Relaxed surfaces of Al4CuCo3 (Im-3m)

Miller indices refer to the conventional cell with roughly a = 5.7 Å. A slab's termination, or an adsorbate's site, needn't be the most stable one. Unless it was free, the lattice is the bulk crystal's, which may come from another functional.

A (110) slab (12 Al, 9 Co and 3 Cu atoms, net moment 5.8 μB), relaxed in r2SCAN with the first 8 atoms held:
24
Lattice="4.9651 0 0 -1.655 4.6811 0 0 0 24.2749" pbc="T T F"
Al 0.828 1.17 11.124
Co 3.31 1.17 11.124
Co 0 3.511 11.124
Al 2.483 3.511 11.124
Cu 0 0 13.151
Al 2.483 0 13.151
Al -0.828 2.341 13.151
Co 1.655 2.341 13.151
Al 0.807 1.142 7.001
Al 2.503 3.539 7.001
Co 3.302 1.176 7.149
Co 0.008 3.505 7.149
Co 0 0 9.15
Al 2.483 0 9.102
Al -0.828 2.341 9.102
Cu 1.655 2.341 9.076
Co 3.326 1.159 15.135
Co -0.016 3.522 15.135
Al 0.845 1.195 15.209
Al 2.465 3.487 15.209
Co 0 0 17.16
Al 2.483 0 17.203
Al -0.828 2.341 17.203
Cu 1.655 2.341 17.282

A (321) slab (28 Al, 21 Co and 7 Cu atoms, net moment 12.4 μB), relaxed in r2SCAN with the first 24 atoms held:
56
Lattice="4.9651 0 0 -1.655 12.385 0 0 0 25.6319" pbc="T T F"
Cu 0 2.654 10.901
Al 2.483 2.654 10.901
Al -0.828 8.846 10.901
Co 1.655 8.846 10.901
Al 0.828 0.442 11.667
Co 3.31 0.442 11.667
Co 0 6.635 11.667
Al 2.483 6.635 11.667
Al 0.828 4.423 12.433
Co 3.31 4.423 12.433
Cu 0 10.616 12.433
Al 2.483 10.616 12.433
Co 1.655 2.212 13.199
Al 4.138 2.212 13.199
Al 0.828 8.404 13.199
Co 3.31 8.404 13.199
Co 0 0 13.965
Al 2.483 0 13.965
Al -0.828 6.193 13.965
Cu 1.655 6.193 13.965
Co 0 3.981 14.731
Al 2.483 3.981 14.731
Al -0.828 10.173 14.731
Co 1.655 10.173 14.731
Co -0.106 1.289 7.229
Al 2.398 1.363 7.153
Cu 1.633 11.488 7.773
Al -0.845 11.481 7.851
Al 0.858 3.159 8.538
Co -0.004 9.302 8.648
Al 2.48 9.299 8.586
Co 3.315 3.021 8.682
Cu 3.32 7.107 9.334
Al 4.099 0.827 9.411
Co 1.62 0.864 9.449
Al 0.84 7.074 9.356
Co 1.678 4.872 10.129
Al 4.137 4.894 10.076
Al 0.843 11.057 10.106
Co 3.324 11.052 10.188
Al 0.845 1.781 15.487
Cu 3.326 1.779 15.519
Co 0.001 7.978 15.506
Al 2.504 7.953 15.557
Co 3.364 5.713 16.201
Co 0.045 11.948 16.191
Al 2.526 11.925 16.218
Al 0.85 5.775 16.348
Co 1.666 3.525 16.96
Al 4.165 3.593 17.118
Al 0.832 9.695 17.055
Cu 3.322 9.718 17.086
Co 0.002 1.315 17.697
Al 2.472 1.358 17.88
Co 1.69 11.497 18.393
Al -0.797 11.568 18.502

A (211) slab (20 Al, 15 Co and 5 Cu atoms, net moment 9.3 μB), relaxed in r2SCAN:
40
Lattice="4.9651 0 0 0 8.1079 0 0 0 25.8428" pbc="T T F"
Al 2.35 2.098 7.124
Co 4.812 2.019 7.219
Al 0.818 4.099 8.145
Cu 3.276 0.027 8.153
Al 0.804 8.102 8.219
Co 3.264 3.993 8.334
Al 4.095 6.093 9.324
Co 1.631 6.091 9.377
Co 1.585 2.02 9.498
Al 4.067 1.998 9.463
Cu 4.954 4.072 10.54
Al 2.47 8.091 10.528
Al 2.463 4.059 10.591
Co 4.956 8.088 10.585
Al 0.829 6.069 11.733
Co 3.315 6.099 11.739
Al 0.808 2.03 11.766
Co 3.295 1.99 11.766
Co 1.655 4.056 12.921
Al 4.138 4.056 12.921
Cu 1.655 8.095 12.921
Al 4.138 8.092 12.921
Co 0.015 1.99 14.077
Al 2.502 2.03 14.077
Al 2.481 6.069 14.11
Co 4.96 6.099 14.104
Al 0.847 4.059 15.252
Cu 3.321 4.072 15.303
Al 0.84 8.091 15.314
Co 3.319 8.088 15.258
Co 1.725 2.02 16.345
Al 4.208 1.998 16.379
Co 1.679 6.091 16.466
Al 4.18 6.093 16.519
Co 0.046 3.993 17.509
Al 2.506 8.102 17.624
Cu 0.034 0.027 17.69
Al 2.492 4.099 17.698
Co 3.464 2.019 18.623
Al 0.96 2.098 18.719

A (210) slab (32 Al, 24 Co and 8 Cu atoms, net moment 17.7 μB), relaxed in r2SCAN with the first 28 atoms held:
64
Lattice="5.7332 0 0 0 12.8197 0 0 0 24.3958" pbc="T T F"
Cu 0 2.564 10.275
Co 2.867 2.564 10.275
Co 0 8.974 10.275
Co 2.867 8.974 10.275
Al 1.433 0.641 10.916
Al 4.3 0.641 10.916
Al 1.433 7.051 10.916
Al 4.3 7.051 10.916
Co 0 5.128 11.557
Co 2.867 5.128 11.557
Co 0 11.538 11.557
Cu 2.867 11.538 11.557
Al 1.433 3.205 12.198
Al 4.3 3.205 12.198
Al 1.433 9.615 12.198
Al 4.3 9.615 12.198
Co 0 1.282 12.839
Co 2.867 1.282 12.839
Cu 0 7.692 12.839
Co 2.867 7.692 12.839
Al 1.433 5.769 13.48
Al 4.3 5.769 13.48
Al 1.433 12.179 13.48
Al 4.3 12.179 13.48
Co 0 3.846 14.121
Cu 2.867 3.846 14.121
Co 0 10.256 14.121
Co 2.867 10.256 14.121
Al 1.471 12.146 7.184
Al 4.263 12.146 7.184
Cu 0 10.24 7.607
Co 2.867 10.258 7.711
Co 2.867 4.027 7.77
Co 0 4.061 7.794
Al 1.475 2.006 8.24
Al 4.258 2.006 8.24
Al 1.425 8.355 8.353
Al 4.309 8.355 8.353
Cu 2.867 6.394 8.84
Co 0 0.097 8.949
Co 0 6.348 8.9
Co 2.867 0.067 8.995
Al 1.417 10.901 9.609
Al 4.316 10.901 9.609
Al 1.474 4.507 9.694
Al 4.259 4.507 9.694
Al 1.427 1.89 14.74
Al 4.306 1.89 14.74
Al 1.48 8.32 14.741
Al 4.254 8.32 14.741
Co 2.867 6.389 15.393
Co 0 6.457 15.355
Cu 0 12.709 15.493
Co 2.867 12.702 15.499
Al 1.378 4.569 16.138
Al 4.355 4.569 16.138
Al 1.446 10.725 16.111
Al 4.287 10.725 16.111
Co 2.867 2.664 16.548
Co 0 2.597 16.565
Co 0 8.706 16.605
Cu 2.867 8.724 16.722
Al 1.483 0.861 17.273
Al 4.25 0.861 17.273

A (211) slab (20 Al, 15 Co and 5 Cu atoms, net moment 10.7 μB), relaxed in r2SCAN with the first 16 atoms held:
40
Lattice="4.9651 0 0 0 8.1079 0 0 0 24.6725" pbc="T T F"
Cu 1.655 0 10.581
Al 4.138 0 10.581
Co 1.655 4.054 10.581
Al 4.138 4.054 10.581
Co 0 2.027 11.751
Al 2.483 2.027 11.751
Co 0 6.081 11.751
Al 2.483 6.081 11.751
Al 0.828 0 12.921
Co 3.31 0 12.921
Al 0.828 4.054 12.921
Cu 3.31 4.054 12.921
Co 1.655 2.027 14.092
Al 4.138 2.027 14.092
Co 1.655 6.081 14.092
Al 4.138 6.081 14.092
Al 4.044 1.917 7.095
Al 4.044 6.191 7.095
Co 1.52 2.018 7.206
Co 1.52 6.09 7.206
Al 2.481 0 8.149
Cu 0.047 4.054 8.098
Al 2.507 4.054 8.193
Co 0.02 0 8.267
Co 3.281 2.029 9.427
Co 3.281 6.079 9.427
Al 0.783 2.049 9.458
Al 0.783 6.059 9.458
Al 2.518 0 15.197
Co 0.017 4.054 15.241
Cu 0.026 0 15.259
Al 2.498 4.054 15.254
Co 3.283 2.005 16.445
Co 3.283 6.103 16.445
Al 0.823 2.044 16.505
Al 0.823 6.063 16.505
Co 1.824 0 17.444
Cu 1.751 4.054 17.548
Al 4.156 4.054 17.502
Al 4.242 0 17.617

A (210) slab (32 Al, 24 Co and 8 Cu atoms, net moment 17.7 μB), relaxed in r2SCAN with the first 28 atoms held:
64
Lattice="5.7332 0 0 0 12.8197 0 0 0 24.3958" pbc="T T F"
Al 1.433 3.205 10.275
Al 4.3 3.205 10.275
Al 1.433 9.615 10.275
Al 4.3 9.615 10.275
Co 0 1.282 10.916
Cu 2.867 1.282 10.916
Co 0 7.692 10.916
Co 2.867 7.692 10.916
Al 1.433 5.769 11.557
Al 4.3 5.769 11.557
Al 1.433 12.179 11.557
Al 4.3 12.179 11.557
Co 0 3.846 12.198
Co 2.867 3.846 12.198
Cu 0 10.256 12.198
Co 2.867 10.256 12.198
Al 1.433 1.923 12.839
Al 4.3 1.923 12.839
Al 1.433 8.333 12.839
Al 4.3 8.333 12.839
Co 0 0 13.48
Co 2.867 0 13.48
Co 0 6.41 13.48
Cu 2.867 6.41 13.48
Al 1.433 4.487 14.121
Al 4.3 4.487 14.121
Al 1.433 10.897 14.121
Al 4.3 10.897 14.121
Cu 0 0.189 7.037
Co 2.867 0.179 7.166
Al 1.476 4.289 7.741
Al 4.257 4.289 7.741
Al 1.415 11.015 7.703
Al 4.319 11.015 7.703
Cu 2.867 9.077 8.299
Co 0 2.538 8.379
Co 2.867 2.461 8.404
Co 0 9.092 8.382
Al 1.435 7.142 8.93
Al 4.298 7.142 8.93
Al 1.392 0.631 9.015
Al 4.341 0.631 9.015
Co 2.867 5.197 9.542
Cu 0 5.171 9.558
Co 0 11.544 9.719
Co 2.867 11.548 9.69
Co 2.867 2.563 14.688
Cu 0 2.573 14.764
Co 0 8.924 14.776
Co 2.867 8.909 14.821
Al 1.461 0.634 15.361
Al 4.272 0.634 15.361
Al 1.383 6.994 15.504
Al 4.35 6.994 15.504
Co 0 5.033 15.97
Co 2.867 5.061 15.98
Co 0 11.603 16.057
Cu 2.867 11.582 16.202
Al 1.384 9.684 16.585
Al 4.349 9.684 16.585
Al 1.489 3.2 16.74
Al 4.245 3.2 16.74
Co 0 1.22 17.216
Co 2.867 1.215 17.262

A (210) slab (32 Al, 24 Co and 8 Cu atoms, net moment 15.7 μB), relaxed in r2SCAN with the first 24 atoms held:
64
Lattice="5.7332 0 0 0 12.8197 0 0 0 23.7548" pbc="T T F"
Al 1.433 3.205 10.275
Al 4.3 3.205 10.275
Al 1.433 9.615 10.275
Al 4.3 9.615 10.275
Co 0 1.282 10.916
Cu 2.867 1.282 10.916
Co 0 7.692 10.916
Co 2.867 7.692 10.916
Al 1.433 5.769 11.557
Al 4.3 5.769 11.557
Al 1.433 12.179 11.557
Al 4.3 12.179 11.557
Co 0 3.846 12.198
Co 2.867 3.846 12.198
Cu 0 10.256 12.198
Co 2.867 10.256 12.198
Al 1.433 1.923 12.839
Al 4.3 1.923 12.839
Al 1.433 8.333 12.839
Al 4.3 8.333 12.839
Co 0 0 13.48
Co 2.867 0 13.48
Co 0 6.41 13.48
Cu 2.867 6.41 13.48
Cu 0 0.184 7.048
Co 2.867 0.194 7.168
Co 2.867 6.439 7.171
Co 0 6.507 7.184
Al 1.461 4.487 7.65
Al 4.272 4.487 7.65
Al 1.423 11.018 7.705
Al 4.31 11.018 7.705
Cu 2.867 9.014 8.215
Co 0 9.021 8.321
Co 0 2.597 8.357
Co 2.867 2.559 8.372
Al 1.406 0.666 9.002
Al 4.327 0.666 9.002
Al 1.445 7.109 9.014
Al 4.288 7.109 9.014
Cu 0 5.127 9.628
Co 2.867 5.144 9.676
Co 0 11.548 9.697
Co 2.867 11.536 9.681
Al 1.425 4.471 14.084
Al 4.308 4.471 14.084
Al 1.45 10.899 14.147
Al 4.283 10.899 14.147
Cu 0 2.522 14.827
Co 2.867 2.514 14.816
Co 0 8.934 14.754
Co 2.867 8.905 14.808
Al 1.45 0.594 15.439
Al 4.283 0.594 15.439
Al 1.38 7.026 15.498
Al 4.353 7.026 15.498
Co 0 5.09 15.912
Co 2.867 5.156 15.888
Co 0 11.535 16.053
Cu 2.867 11.526 16.153
Al 1.482 3.411 16.644
Al 4.251 3.411 16.644
Al 1.39 9.657 16.589
Al 4.343 9.657 16.589

A (210) slab (32 Al, 24 Co and 8 Cu atoms, net moment 14.3 μB), relaxed in r2SCAN:
64
Lattice="5.7332 0 0 0 12.8197 0 0 0 24.3958" pbc="T T F"
Al 4.381 0.514 7.185
Al 4.241 7.077 7.267
Cu 0.031 5.244 7.678
Co 2.852 5.19 7.786
Co 0.117 11.604 7.83
Co 2.782 11.595 7.815
Al 1.492 9.578 8.247
Al 4.245 9.693 8.23
Al 1.409 3.287 8.327
Al 4.301 3.277 8.276
Cu 2.798 1.32 8.862
Co 0.018 1.314 8.951
Co 2.864 7.755 9.037
Co 5.732 7.765 8.995
Al 1.415 5.817 9.611
Al 4.32 5.778 9.66
Al 1.457 12.227 9.685
Al 4.278 12.206 9.667
Cu 5.732 10.253 10.219
Co 2.873 3.868 10.282
Co 5.719 3.85 10.288
Co 2.876 10.274 10.298
Al 4.281 1.923 10.85
Al 1.451 1.938 10.886
Al 1.432 8.361 10.923
Al 4.302 8.35 10.906
Co 0.001 0.019 11.562
Co 0.009 6.431 11.564
Cu 2.854 6.428 11.586
Co 2.866 12.813 11.584
Al 1.431 4.484 12.187
Al 4.297 4.49 12.209
Al 1.436 10.897 12.197
Al 4.302 10.897 12.199
Co 2.876 2.543 12.832
Cu 5.721 2.546 12.81
Co 2.867 8.955 12.834
Co 5.732 8.981 12.812
Al 1.436 0.623 13.49
Al 4.299 0.613 13.472
Al 4.317 7.035 13.51
Al 1.414 7.051 13.546
Co 0.007 5.105 14.114
Co 2.853 5.123 14.108
Co 0.009 11.519 14.098
Cu 2.866 11.54 14.177
Al 1.454 3.196 14.735
Al 1.411 9.588 14.728
Al 4.323 9.566 14.71
Al 4.282 3.157 14.785
Co 2.866 1.209 15.4
Co 5.731 1.219 15.359
Co 2.885 7.659 15.445
Cu 5.665 7.654 15.534
Al 1.435 5.697 16.119
Al 4.275 5.687 16.068
Al 4.359 12.216 16.149
Al 1.378 12.1 16.166
Co 5.719 3.784 16.609
Co 2.984 10.19 16.566
Co 5.649 10.199 16.581
Cu 2.898 3.729 16.718
Al 1.375 1.897 17.128
Al 1.515 8.46 17.211

A (310) slab (24 Al, 18 Co and 6 Cu atoms, net moment 14.7 μB), relaxed in r2SCAN with the first 16 atoms held:
48
Lattice="5.7332 0 0 -2.8666 9.0649 0 0 0 24.1114" pbc="T T F"
Al 1.433 1.813 10.696
Al 4.3 1.813 10.696
Co 0 6.345 10.696
Co 2.867 6.345 10.696
Co 0 0 11.602
Cu 2.867 0 11.602
Al -1.433 4.532 11.602
Al 1.433 4.532 11.602
Co 0 2.719 12.509
Co 2.867 2.719 12.509
Al -1.433 7.252 12.509
Al 1.433 7.252 12.509
Al 1.433 0.906 13.415
Al 4.3 0.906 13.415
Co 0 5.439 13.415
Cu 2.867 5.439 13.415
Co 2.867 4.685 7.115
Co 0 4.833 7.052
Al -1.381 9.034 7.168
Al 1.381 9.034 7.168
Cu 2.867 7.176 7.728
Al 1.476 2.773 7.862
Al 4.257 2.773 7.862
Co 0 7.182 7.933
Co 0 0.986 8.8
Co 2.867 0.944 8.876
Al -1.474 5.468 8.931
Al 1.474 5.468 8.931
Al -1.459 8.144 9.74
Al 1.459 8.144 9.74
Cu 0 3.608 9.765
Co 2.867 3.631 9.818
Al 1.423 3.608 14.335
Al 4.311 3.608 14.335
Co 0 8.171 14.253
Co 2.867 8.165 14.308
Al -1.383 6.353 15.196
Al 1.383 6.353 15.196
Cu 0 1.738 15.339
Co 2.867 1.732 15.349
Co 0 4.546 16.115
Co 2.867 4.631 16.078
Al -1.406 8.921 16.203
Al 1.406 8.921 16.203
Al 1.474 2.9 16.995
Al 4.26 2.9 16.995
Co 2.867 7.017 16.987
Cu 0 7.029 17.107

A (411) slab (32 Al, 24 Co and 8 Cu atoms, net moment 17.6 μB), relaxed in r2SCAN with the first 20 atoms held:
64
Lattice="8.1079 0 0 -4.054 8.5997 0 0 0 24.9506" pbc="T T F"
Al 0 3.344 11.124
Al 4.054 3.344 11.124
Co -2.027 7.644 11.124
Co 2.027 7.644 11.124
Cu 0 0.956 11.8
Co 4.054 0.956 11.8
Al -2.027 5.255 11.8
Al 2.027 5.255 11.8
Co 2.027 2.867 12.475
Co 6.081 2.867 12.475
Al 0 7.166 12.475
Al 4.054 7.166 12.475
Al 2.027 0.478 13.151
Al 6.081 0.478 13.151
Co 0 4.778 13.151
Cu 4.054 4.778 13.151
Al 0 2.389 13.827
Al 4.054 2.389 13.827
Co -2.027 6.689 13.827
Co 2.027 6.689 13.827
Al -0.014 0.515 7.209
Co 2 4.971 7.155
Cu 3.919 6.73 7.637
Al 1.918 2.502 7.718
Co 0.23 6.934 7.722
Al 6.15 2.329 7.859
Co 2.061 0.023 8.354
Al -0.022 4.34 8.362
Al 4.045 4.344 8.391
Co 2.018 8.585 8.436
Cu 4.021 1.875 8.915
Al -2.061 6.249 8.965
Co 0.001 1.945 9.157
Al 2.086 6.228 9.171
Co 6.08 3.871 9.725
Al 4.075 8.109 9.745
Co 2.021 3.828 9.809
Al -0.01 8.171 9.797
Al 2.054 1.431 10.42
Al 6.045 1.434 10.44
Cu -0.031 5.734 10.443
Co 4.084 5.733 10.481
Co 0.032 0.027 14.454
Al -2.016 4.298 14.503
Al 2.008 4.305 14.501
Cu 4.014 0.004 14.551
Co 6.093 1.912 15.147
Co 2.011 1.893 15.249
Al -0.02 6.165 15.154
Al 4.075 6.208 15.243
Co 4.059 3.797 15.842
Al 2.1 8.1 15.78
Cu -0.028 3.744 15.879
Al -2.079 8.046 16.003
Co -2.013 5.634 16.537
Co 2.003 5.754 16.502
Al -0.009 1.333 16.583
Al 4.028 1.457 16.634
Al 2.089 3.463 17.133
Co 0.171 7.615 17.099
Al 5.995 3.254 17.271
Cu 3.902 7.511 17.322
Co 6.046 0.771 17.768
Al -0.004 5.328 17.801

A (100) slab (16 Al, 12 Co and 4 Cu atoms, net moment 4.8 μB), relaxed in r2SCAN:
32
Lattice="5.7332 0 0 0 5.7332 0 0 0 25.6063" pbc="T T F"
Al 1.382 1.342 7.162
Al 4.351 1.342 7.162
Cu 2.867 2.99 8.296
Co 0 2.887 8.478
Co 2.867 5.724 8.503
Co 0 5.72 8.58
Al 1.464 1.475 9.903
Al 4.269 1.475 9.903
Al 1.464 4.274 9.909
Al 4.269 4.274 9.909
Cu 0 0.012 11.344
Co 2.867 0.011 11.365
Co 0 2.866 11.367
Co 2.867 2.864 11.405
Al 1.433 1.439 12.808
Al 4.3 1.439 12.808
Al 1.433 4.305 12.798
Al 4.3 4.305 12.798
Co 2.867 0 14.239
Co 0 2.877 14.241
Co 0 5.73 14.201
Cu 2.867 2.878 14.263
Al 1.403 1.407 15.698
Al 4.33 1.407 15.698
Al 1.403 4.342 15.703
Al 4.33 4.342 15.703
Co 2.867 2.853 17.026
Co 2.867 0.021 17.128
Co 0 2.858 17.103
Cu 0 0.123 17.31
Al 1.484 4.208 18.444
Al 4.249 4.208 18.444

A (332) slab (36 Al, 27 Co and 9 Cu atoms, net moment 14.6 μB), relaxed in r2SCAN with the first 28 atoms held:
72
Lattice="8.1079 0 0 0 9.5074 0 0 0 26.3631" pbc="T T F"
Al 0 3.889 11.348
Al 4.054 3.889 11.348
Co 0 8.643 11.348
Cu 4.054 8.643 11.348
Al 2.027 0.432 11.959
Al 6.081 0.432 11.959
Co 2.027 5.186 11.959
Co 6.081 5.186 11.959
Cu 0 1.729 12.57
Co 4.054 1.729 12.57
Al 0 6.482 12.57
Al 4.054 6.482 12.57
Al 2.027 3.025 13.182
Al 6.081 3.025 13.182
Co 2.027 7.779 13.182
Co 6.081 7.779 13.182
Co 0 4.322 13.793
Cu 4.054 4.322 13.793
Al 0 9.075 13.793
Al 4.054 9.075 13.793
Co 2.027 0.864 14.404
Co 6.081 0.864 14.404
Al 2.027 5.618 14.404
Al 6.081 5.618 14.404
Al 0 2.161 15.015
Al 4.054 2.161 15.015
Cu 0 6.914 15.015
Co 4.054 6.914 15.015
Al 6.029 9.125 7.233
Cu 0.031 0.957 7.762
Co 4.059 0.896 7.858
Al 2.02 2.196 8.339
Al 6.085 2.18 8.272
Co 6.105 7.024 8.438
Cu 4.051 3.47 8.844
Al 3.939 8.15 8.842
Al 0.064 8.265 8.875
Co 8.102 3.437 8.978
Co 2.025 0.038 9.544
Al 6.045 4.748 9.494
Al 2.063 4.758 9.511
Co 6.073 0.019 9.619
Cu 8.081 6.015 9.988
Al 0.008 1.301 10.141
Co 4.079 6.033 10.124
Al 4.037 1.335 10.167
Al 2.026 7.33 10.674
Co 2.02 2.588 10.793
Co 6.076 2.597 10.769
Al 6.088 7.333 10.788
Co 6.083 3.466 15.588
Al 2.034 8.216 15.591
Al 6.086 8.205 15.611
Co 2.021 3.437 15.672
Co 0.035 9.5 16.157
Cu 4.048 9.464 16.236
Al 0.024 4.733 16.305
Al 4.008 4.73 16.378
Al 6.121 1.254 16.734
Co 6.081 6.046 16.785
Co 2.028 6.108 16.757
Al 2.027 1.323 16.908
Co 4.175 2.502 17.413
Cu 8.054 2.556 17.511
Al 4.086 7.238 17.551
Al 8.087 7.278 17.555
Co 2.029 8.619 17.929
Al 6.035 3.973 18.035
Co 6.094 8.655 17.971
Al 0.046 0.297 18.635
Al 4.003 0.334 18.708
Co 6.077 1.658 19.064
